Relaxed surfaces of NiPtSiGe (Pmn21)

Miller indices refer to the conventional cell with roughly a = 3.5 Å, b = 5.4 Å, c = 5.9 Å. A slab's termination, or an adsorbate's site, needn't be the most stable one. Unless it was free, the lattice is the bulk crystal's, which may come from another functional.

A (001) slab with H2O added as an adsorbate (16 Ge, 2 H, 16 Ni, 1 O, 16 Pt and 16 Si atoms), relaxed in r2SCAN with the first 32 atoms held:
67
Lattice="5.4505 7.0965 0 -5.4505 7.0965 0 0 0 25.0121" pbc="T T F"
Si -0.246 1.784 5.963
Si -0.246 8.881 5.963
Si 0.475 5.328 6.202
Si 0.475 12.424 6.202
Ni -1.179 3.785 6.744
Ni -1.178 6.87 6.745
Ni 4.272 6.87 6.745
Ni -1.179 10.881 6.744
Pt 1.356 3.294 7.07
Pt -4.093 7.367 7.05
Pt 1.358 7.367 7.05
Pt 1.356 10.391 7.07
Ge -2.571 5.329 7.721
Ge 2.88 5.329 7.721
Ge -2.196 8.876 7.721
Ge 3.254 8.876 7.721
Si -0.213 3.544 8.881
Si -0.2 7.1 8.876
Si 5.25 7.1 8.876
Si -0.213 10.641 8.881
Ni 1.329 1.774 9.453
Ni 1.329 5.322 9.453
Ni 1.329 8.871 9.453
Ni 1.329 12.419 9.453
Pt -1.307 1.774 10.15
Pt -1.307 5.322 10.15
Pt -1.307 8.871 10.15
Pt -1.307 12.419 10.15
Ge 2.33 3.548 10.739
Ge -3.12 7.097 10.739
Ge 2.33 7.097 10.739
Ge 2.33 10.645 10.739
Si 0.299 1.785 11.862
Si 0.198 5.307 11.941
Si 0.293 8.882 11.869
Si 0.211 12.403 11.929
Ni -1.357 3.525 12.322
Ni -1.356 10.626 12.321
Ni -1.337 7.118 12.402
Ni 4.117 7.116 12.415
Pt 1.3 3.551 13.115
Pt -4.128 7.086 13.089
Pt 1.318 7.085 13.097
Pt 1.299 10.651 13.116
Ge -2.265 5.3 13.671
Ge 3.178 5.3 13.672
Ge -2.273 8.893 13.688
Ge 3.167 8.892 13.69
Si 5.167 7.101 14.948
Si -0.267 7.1 14.966
Ni -3.967 8.59 15.348
Si 0.487 3.562 15.398
Ni -3.966 5.608 15.353
Ni 1.501 5.623 15.381
Ni 1.497 8.573 15.378
Si 0.487 10.641 15.399
Pt -1.251 2.045 15.913
Pt -1.258 5.067 15.906
Pt -1.254 9.135 15.915
Pt -1.254 12.161 15.906
Ge -2.631 7.1 16.671
Ge 2.854 7.099 16.699
Ge 2.429 3.556 16.953
Ge 2.429 10.638 16.955
H 0.536 0.809 18.348
H 0.489 13.485 18.297
O -4.42 7.121 18.621

A (001) slab with NH3 added as an adsorbate (16 Ge, 3 H, 1 N, 16 Ni, 16 Pt and 16 Si atoms), relaxed in r2SCAN with the first 32 atoms held:
68
Lattice="5.4505 7.0965 0 -5.4505 7.0965 0 0 0 25.0121" pbc="T T F"
Ge 2.415 3.55 5.584
Ge 2.415 10.646 5.584
Ge -2.61 7.1 5.816
Ge 2.841 7.1 5.816
Pt -1.258 2.04 6.612
Pt -1.259 5.064 6.616
Pt -1.258 9.136 6.612
Pt -1.259 12.16 6.616
Si 0.478 3.551 7.14
Ni -3.966 5.626 7.13
Ni 1.485 5.626 7.13
Ni -3.966 8.571 7.138
Ni 1.485 8.571 7.138
Si 0.478 10.647 7.14
Si -0.297 7.099 7.569
Si 5.153 7.099 7.569
Ge -2.284 5.314 8.831
Ge 3.166 5.314 8.831
Ge -2.281 8.88 8.828
Ge 3.169 8.88 8.828
Pt 1.307 3.548 9.406
Pt -4.144 7.097 9.406
Pt 1.307 7.097 9.406
Pt 1.307 10.645 9.406
Ni -1.329 3.548 10.103
Ni -1.329 7.097 10.103
Ni 4.122 7.097 10.103
Ni -1.329 10.645 10.103
Si 0.364 1.774 10.739
Si 0.364 5.322 10.739
Si 0.364 8.871 10.739
Si 0.364 12.419 10.739
Ge 2.41 3.516 11.741
Ge 2.37 7.137 11.741
Ge -3.077 7.084 11.759
Ge 2.422 10.675 11.758
Pt -1.278 1.773 12.423
Pt -1.276 8.838 12.424
Pt -1.299 12.439 12.421
Pt -1.229 5.354 12.516
Ni 1.395 5.308 12.905
Ni -4.086 8.862 13.007
Ni 1.367 8.927 13.001
Ni 1.294 12.401 12.959
Si -0.098 3.537 13.625
Si -0.02 7.122 13.642
Si 5.273 7.099 13.67
Si -0.239 10.647 13.657
Ge -2.711 5.365 14.837
Ge 2.887 5.358 14.781
Ge -2.194 8.816 14.821
Ge 3.256 8.981 14.816
Pt 1.416 3.311 15.494
Pt -4.145 7.39 15.512
Pt 1.306 10.432 15.452
Pt 1.425 7.413 15.56
Ni -1.139 3.915 15.719
Ni -1.129 6.793 15.72
Ni 4.213 6.969 15.805
Ni -1.24 10.831 15.81
Si 0.536 5.35 16.355
Si 0.333 12.448 16.388
Si -0.274 1.899 16.575
Si -0.269 8.837 16.577
N 0.851 5.313 18.278
H 1.856 5.304 18.441
H 0.446 4.471 18.685
H 0.455 6.14 18.723

A (001) slab with NH3 added as an adsorbate (16 Ge, 3 H, 1 N, 16 Ni, 16 Pt and 16 Si atoms), relaxed in r2SCAN with the first 32 atoms held:
68
Lattice="5.4505 7.0965 0 -5.4505 7.0965 0 0 0 25.0121" pbc="T T F"
Si -0.246 1.784 5.963
Si -0.246 8.881 5.963
Si 0.475 5.328 6.202
Si 0.475 12.424 6.202
Ni -1.179 3.785 6.744
Ni -1.178 6.87 6.745
Ni 4.272 6.87 6.745
Ni -1.179 10.881 6.744
Pt 1.356 3.294 7.07
Pt -4.093 7.367 7.05
Pt 1.358 7.367 7.05
Pt 1.356 10.391 7.07
Ge -2.571 5.329 7.721
Ge 2.88 5.329 7.721
Ge -2.196 8.876 7.721
Ge 3.254 8.876 7.721
Si -0.213 3.544 8.881
Si -0.2 7.1 8.876
Si 5.25 7.1 8.876
Si -0.213 10.641 8.881
Ni 1.329 1.774 9.453
Ni 1.329 5.322 9.453
Ni 1.329 8.871 9.453
Ni 1.329 12.419 9.453
Pt -1.307 1.774 10.15
Pt -1.307 5.322 10.15
Pt -1.307 8.871 10.15
Pt -1.307 12.419 10.15
Ge 2.33 3.548 10.739
Ge -3.12 7.097 10.739
Ge 2.33 7.097 10.739
Ge 2.33 10.645 10.739
Si 0.299 1.79 11.859
Si 0.206 5.308 11.936
Si 0.297 8.881 11.867
Si 0.211 12.4 11.928
Ni -1.356 3.525 12.317
Ni -1.355 10.63 12.315
Ni -1.333 7.117 12.41
Ni 4.112 7.117 12.41
Pt 1.296 3.553 13.121
Pt -4.139 7.088 13.071
Pt 1.333 7.085 13.094
Pt 1.295 10.647 13.124
Ge -2.259 5.291 13.659
Ge 3.184 5.296 13.677
Ge -2.267 8.904 13.672
Ge 3.173 8.896 13.695
Si 5.169 7.1 14.95
Si -0.244 7.101 14.957
Ni -3.996 5.562 15.288
Ni -3.998 8.639 15.283
Si 0.472 3.587 15.41
Ni 1.5 5.629 15.385
Ni 1.499 8.569 15.379
Si 0.477 10.617 15.416
Pt -1.257 2.05 15.926
Pt -1.278 5.09 15.926
Pt -1.277 9.116 15.931
Pt -1.261 12.153 15.915
Ge -2.702 7.101 16.542
Ge 2.87 7.1 16.703
Ge 2.414 3.539 16.963
Ge 2.418 10.656 16.971
H -4.622 7.495 18.298
N -3.702 7.095 18.473
H -3.817 6.134 18.784
H -3.234 7.636 19.191

A (001) slab (16 Ge, 16 Ni, 16 Pt and 16 Si atoms), relaxed in r2SCAN with the first 32 atoms held:
64
Lattice="5.4505 7.0965 0 -5.4505 7.0965 0 0 0 25.0121" pbc="T T F"
Ge 2.415 3.55 5.584
Ge 2.415 10.646 5.584
Ge -2.61 7.1 5.816
Ge 2.841 7.1 5.816
Pt -1.258 2.04 6.612
Pt -1.259 5.064 6.616
Pt -1.258 9.136 6.612
Pt -1.259 12.16 6.616
Si 0.478 3.551 7.14
Ni -3.966 5.626 7.13
Ni 1.485 5.626 7.13
Ni -3.966 8.571 7.138
Ni 1.485 8.571 7.138
Si 0.478 10.647 7.14
Si -0.297 7.099 7.569
Si 5.153 7.099 7.569
Ge -2.284 5.314 8.831
Ge 3.166 5.314 8.831
Ge -2.281 8.88 8.828
Ge 3.169 8.88 8.828
Pt 1.307 3.548 9.406
Pt -4.144 7.097 9.406
Pt 1.307 7.097 9.406
Pt 1.307 10.645 9.406
Ni -1.329 3.548 10.103
Ni -1.329 7.097 10.103
Ni 4.122 7.097 10.103
Ni -1.329 10.645 10.103
Si 0.364 1.774 10.739
Si 0.364 5.322 10.739
Si 0.364 8.871 10.739
Si 0.364 12.419 10.739
Ge 2.413 3.544 11.749
Ge -3.077 7.117 11.749
Ge 2.373 7.115 11.75
Ge 2.413 10.639 11.749
Pt -1.272 1.761 12.425
Pt -1.272 8.859 12.425
Pt -1.275 5.346 12.455
Pt -1.273 12.443 12.455
Ni 1.34 5.308 12.938
Ni 1.342 12.406 12.937
Ni 1.371 1.796 13.011
Ni 1.371 8.891 13.01
Si -0.157 3.549 13.64
Si -0.155 10.646 13.641
Si -0.095 7.106 13.653
Si 5.356 7.106 13.653
Ge -2.608 5.358 14.788
Ge 2.84 5.358 14.789
Ge -2.175 8.9 14.816
Ge 3.276 8.896 14.816
Pt 1.379 3.311 15.474
Pt -4.065 7.411 15.527
Pt 1.384 7.41 15.528
Pt 1.381 10.407 15.475
Ni -1.165 3.832 15.767
Ni -1.16 6.871 15.765
Ni 4.292 6.866 15.764
Ni -1.163 10.934 15.766
Si 0.484 5.352 16.334
Si 0.488 12.448 16.334
Si -0.257 1.814 16.562
Si -0.257 8.914 16.561
